Relaxed structures: P6/mmm MgB2(10-11) on P63/mmc AuSn(0001)

5 cells of MgB2(10-11) on 4 of AuSn(0001), with [4-51-3] along [11-20]; the film is strained by −1.2% and −2.1% in the plane and +0.6% along its normal. The learned potential PET-MAD placed the film on the substrate, for up to three pairs of terminations. DFT then relaxed up to 6 Å on each side of the interface, with the rest of the substrate held and the rest of the film rigid, and the same atoms of each slab alone.

The interface (20 Au, 60 B, 30 Mg and 20 Sn atoms), relaxed in r2SCAN+rVV10:
130
Lattice="8.6686 0 0 -4.3343 7.5072 0 0 0 38.4" pbc="T T F"
Sn 2.16 1.251 6.595
Sn 6.495 1.251 6.595
Sn -0.007 5.005 6.595
Sn 4.328 5.005 6.595
Au 4.328 0 7.781
Au 8.662 0 7.781
Au 2.161 3.754 7.781
Au 6.495 3.754 7.781
Sn -0.003 2.502 9.229
Sn 4.331 2.502 9.229
Sn -2.17 6.256 9.229
Sn 2.164 6.256 9.229
Au 4.332 0 10.659
Au 8.666 0 10.659
Au 2.165 3.753 10.659
Au 6.499 3.753 10.659
Sn 2.167 1.251 12.068
Sn 6.501 1.251 12.068
Sn 0 5.005 12.068
Sn 4.334 5.005 12.068
Au 0 0 13.464
Au 4.334 0 13.464
Au -2.167 3.754 13.464
Au 2.167 3.754 13.464
Sn 0.024 2.483 14.857
Sn 4.316 2.566 14.903
Sn -2.267 6.313 14.906
Sn 2.206 6.293 14.946
Au -2.128 3.809 16.191
Au -0.042 7.464 16.191
Au 2.255 3.868 16.306
Au 8.621 0.009 16.498
Sn 6.331 1.3 17.448
Sn 2.22 1.273 17.479
Sn -0.033 5.18 17.785
Sn 4.178 5.517 18.393
Au 6.244 3.77 18.845
Au -0.109 1.962 18.853
Au 2.142 3.747 19.013
Au 4.232 0.399 19.087
B 0.564 3.114 20.692
B 3.199 1.539 20.836
B -2.053 4.572 20.823
B 4.072 6.156 20.772
B 5.739 0.09 20.873
Mg 0.915 0.635 20.984
Mg 6.927 2.132 21.025
Mg 4.357 3.646 20.971
Mg 1.719 5.227 21.108
Mg -0.894 6.566 21.163
B 2.117 2.731 21.277
B 2.947 7.241 21.32
B -0.519 4.219 21.415
B -3.12 5.736 21.404
B 4.689 1.216 21.454
B 7.831 0.67 22.847
B 2.64 3.666 22.827
B 5.251 2.201 22.887
B 0.014 5.134 22.874
B -2.595 6.66 22.88
Mg 2.967 1.236 23.243
Mg 0.379 2.75 23.192
Mg -2.229 4.253 23.232
Mg 3.83 5.756 23.212
Mg 1.224 7.247 23.259
B 0.711 0.361 23.535
B 6.789 1.851 23.538
B 4.174 3.356 23.531
B 1.59 4.847 23.54
B -1.03 6.335 23.579
B 1.236 1.266 24.966
B -1.357 2.759 24.971
B 4.706 4.263 24.969
B 2.11 5.76 24.965
B -0.499 7.263 24.969
Mg 7.654 0.355 25.336
Mg 5.05 1.858 25.346
Mg 2.448 3.358 25.329
Mg -0.145 4.857 25.343
Mg -2.752 6.363 25.342
B 2.798 0.956 25.706
B 0.197 2.457 25.706
B 6.265 3.958 25.706
B 3.664 5.46 25.706
B 1.064 6.961 25.706
B 5.929 0.372 27.123
B 3.328 1.873 27.123
B 0.727 3.375 27.123
B -1.873 4.876 27.123
B 4.195 6.378 27.123
Mg 1.072 0.975 27.451
Mg 7.14 2.477 27.451
Mg 4.539 3.978 27.451
Mg 1.939 5.48 27.451
Mg -0.662 6.981 27.451
B 7.497 0.087 27.818
B 4.896 1.588 27.818
B 2.296 3.09 27.818
B -0.305 4.591 27.818
B -2.905 6.093 27.818
B 8.022 1.001 29.252
B 5.422 2.502 29.252
B 2.821 4.004 29.252
B 0.221 5.505 29.252
B -2.38 7.006 29.252
Mg 5.762 0.092 29.502
Mg 3.162 1.593 29.502
Mg 0.561 3.095 29.502
Mg -2.039 4.596 29.502
Mg 4.028 6.098 29.502
B 0.889 0.654 29.938
B 6.957 2.156 29.938
B 4.356 3.657 29.938
B 1.756 5.159 29.938
B -0.845 6.66 29.938
B 4.021 0.081 31.497
B 1.421 1.582 31.497
B -1.18 3.084 31.497
B 4.888 4.585 31.497
B 2.287 6.087 31.497
Mg 7.83 0.673 31.735
Mg 5.229 2.174 31.735
Mg 2.629 3.676 31.735
Mg 0.028 5.177 31.735
Mg -2.572 6.679 31.735
B 2.956 1.236 31.864
B 0.355 2.738 31.864
B -2.245 4.239 31.864
B 3.822 5.74 31.864
B 1.222 7.242 31.864

The strained slab of P6/mmm MgB2(10-11) alone (60 B and 30 Mg atoms), relaxed in r2SCAN+rVV10:
90
Lattice="8.6686 0 0 -4.3343 7.5072 0 0 0 24" pbc="T T F"
B 5.845 0.248 6.479
B 3.245 1.75 6.478
B 0.644 3.251 6.478
B -1.956 4.753 6.479
B 4.112 6.254 6.479
Mg 0.961 0.797 6.661
Mg 7.029 2.298 6.661
Mg 4.428 3.8 6.661
Mg 1.828 5.301 6.661
Mg -0.773 6.803 6.661
B 4.759 1.37 6.834
B 2.158 2.871 6.834
B -0.442 4.372 6.834
B -3.043 5.874 6.834
B 3.025 7.375 6.834
B 7.876 0.762 8.468
B 5.275 2.264 8.468
B 2.675 3.765 8.468
B 0.074 5.267 8.468
B -2.527 6.768 8.468
Mg 3.001 1.327 8.863
Mg 0.4 2.828 8.863
Mg -2.2 4.33 8.863
Mg 3.867 5.831 8.863
Mg 1.267 7.333 8.863
B 0.739 0.412 9.112
B 6.807 1.914 9.112
B 4.207 3.415 9.112
B 1.606 4.917 9.112
B -0.995 6.418 9.112
B 1.264 1.323 10.571
B -1.336 2.824 10.571
B 4.732 4.326 10.571
B 2.131 5.827 10.571
B -0.469 7.329 10.571
Mg 7.679 0.422 10.936
Mg 5.079 1.924 10.936
Mg 2.478 3.425 10.936
Mg -0.122 4.927 10.936
Mg -2.723 6.428 10.936
B 2.822 1.018 11.296
B 0.222 2.52 11.296
B 6.29 4.021 11.296
B 3.689 5.523 11.296
B 1.089 7.024 11.296
B 5.953 0.434 12.714
B 3.353 1.936 12.714
B 0.752 3.437 12.714
B -1.848 4.939 12.714
B 4.22 6.44 12.714
Mg 1.097 1.038 13.042
Mg 7.165 2.539 13.042
Mg 4.564 4.041 13.042
Mg 1.963 5.542 13.042
Mg -0.637 7.044 13.042
B 7.522 0.149 13.409
B 4.921 1.651 13.409
B 2.32 3.152 13.409
B -0.28 4.654 13.409
B -2.881 6.155 13.409
B 8.047 1.063 14.843
B 5.447 2.565 14.843
B 2.846 4.066 14.843
B 0.245 5.568 14.843
B -2.355 7.069 14.843
Mg 5.787 0.155 15.093
Mg 3.186 1.656 15.093
Mg 0.586 3.158 15.093
Mg -2.015 4.659 15.093
Mg 4.053 6.16 15.093
B 0.913 0.717 15.528
B 6.981 2.219 15.528
B 4.381 3.72 15.528
B 1.78 5.221 15.528
B -0.82 6.723 15.528
B 4.046 0.143 17.088
B 1.445 1.645 17.088
B -1.155 3.146 17.088
B 4.913 4.648 17.088
B 2.312 6.149 17.088
Mg 7.855 0.736 17.326
Mg 5.254 2.237 17.326
Mg 2.653 3.738 17.326
Mg 0.053 5.24 17.326
Mg -2.548 6.741 17.326
B 2.98 1.299 17.454
B 0.38 2.8 17.454
B -2.221 4.302 17.454
B 3.847 5.803 17.454
B 1.247 7.305 17.454

The interface (20 Au, 60 B, 30 Mg and 20 Sn atoms), relaxed in r2SCAN+rVV10:
130
Lattice="8.6686 0 0 -4.3343 7.5072 0 0 0 40.32" pbc="T T F"
Au 2.161 3.743 7.411
Au 6.495 3.743 7.411
Au -0.006 7.496 7.411
Au 4.328 7.496 7.411
Sn 2.162 1.244 8.583
Sn 6.497 1.244 8.583
Sn -0.005 4.998 8.583
Sn 4.33 4.998 8.583
Au 0.003 0.003 10.221
Au 4.337 0.003 10.221
Au -2.165 3.757 10.221
Au 2.17 3.757 10.221
Sn 0.002 2.504 11.579
Sn 4.337 2.504 11.579
Sn -2.165 6.258 11.579
Sn 2.169 6.258 11.579
Au 0 0 13.02
Au 4.334 0 13.02
Au -2.167 3.754 13.02
Au 2.167 3.754 13.02
Sn 2.167 1.251 14.416
Sn 6.501 1.251 14.416
Sn 0 5.005 14.416
Sn 4.334 5.005 14.416
Au 2.21 3.71 15.753
Au -4.276 7.406 15.816
Au 4.293 0.104 15.932
Au -2.215 3.938 15.906
Sn -0.128 2.498 16.907
Sn 2.068 6.217 17.034
Sn 4.419 2.599 17.179
Sn -2.052 6.342 17.357
Au 2.024 3.515 18.499
Au 8.445 0.229 18.594
Sn 5.876 0.976 19.402
Sn 2.129 1.069 19.685
Sn -0.53 3.721 19.735
Sn 3.346 5.473 19.807
Au -0.313 6.468 19.829
Au 5.295 3.628 19.916
B 4.924 0.124 21.841
B 5.761 4.6 21.931
Mg 0.015 0.651 22.049
B 2.297 1.568 21.956
B -0.265 3.141 21.967
B 3.173 6.086 21.979
Mg 0.921 5.184 22.124
Mg 6.094 2.17 22.217
Mg 3.487 3.609 22.191
Mg -1.722 6.639 22.183
B 3.835 1.226 22.523
B 1.232 2.728 22.545
B 2.111 7.262 22.495
B -1.385 4.239 22.551
B 4.704 5.735 22.571
B 6.968 0.67 23.974
B 4.367 2.143 23.98
B 1.767 3.662 23.999
B -0.824 5.179 23.991
B -3.434 6.664 24.004
Mg 0.383 7.264 24.345
Mg 2.105 1.241 24.356
Mg -0.485 2.748 24.355
Mg 5.571 4.254 24.372
Mg 2.98 5.754 24.358
B -0.142 0.358 24.684
B 5.936 1.859 24.691
B 3.324 3.345 24.69
B 0.733 4.869 24.677
B -1.872 6.371 24.689
B 0.38 1.263 26.101
B 6.455 2.765 26.096
B 3.851 4.264 26.103
B 1.254 5.773 26.098
B -1.343 7.272 26.103
Mg 6.799 0.364 26.47
Mg 4.201 1.863 26.47
Mg 1.597 3.365 26.475
Mg -1.003 4.866 26.473
Mg -3.604 6.372 26.477
B 1.945 0.966 26.843
B -0.655 2.467 26.843
B 5.413 3.969 26.843
B 2.812 5.47 26.843
B 0.212 6.971 26.843
B 5.076 0.382 28.26
B 2.476 1.883 28.26
B -0.125 3.385 28.26
B -2.725 4.886 28.26
B 3.342 6.388 28.26
Mg 0.219 0.985 28.589
Mg 6.287 2.487 28.589
Mg 3.687 3.988 28.589
Mg 1.086 5.49 28.589
Mg -1.514 6.991 28.589
B 6.644 0.097 28.955
B 4.044 1.598 28.955
B 1.443 3.1 28.955
B -1.157 4.601 28.955
B 4.911 6.103 28.955
B 7.17 1.011 30.39
B 4.569 2.512 30.39
B 1.969 4.014 30.39
B -0.632 5.515 30.39
B -3.232 7.017 30.39
Mg 4.91 0.102 30.639
Mg 2.309 1.603 30.639
Mg -0.291 3.105 30.639
Mg 5.777 4.606 30.639
Mg 3.176 6.108 30.639
B 0.036 0.664 31.075
B 6.104 2.166 31.075
B 3.504 3.667 31.075
B 0.903 5.169 31.075
B -1.697 6.67 31.075
B 3.169 0.091 32.635
B 0.568 1.592 32.635
B 6.636 3.094 32.635
B 4.036 4.595 32.635
B 1.435 6.097 32.635
Mg 6.978 0.683 32.873
Mg 4.377 2.184 32.873
Mg 1.776 3.686 32.873
Mg -0.824 5.187 32.873
Mg -3.425 6.689 32.873
B 2.103 1.246 33.001
B -0.497 2.748 33.001
B 5.571 4.249 33.001
B 2.97 5.75 33.001
B 0.369 7.252 33.001
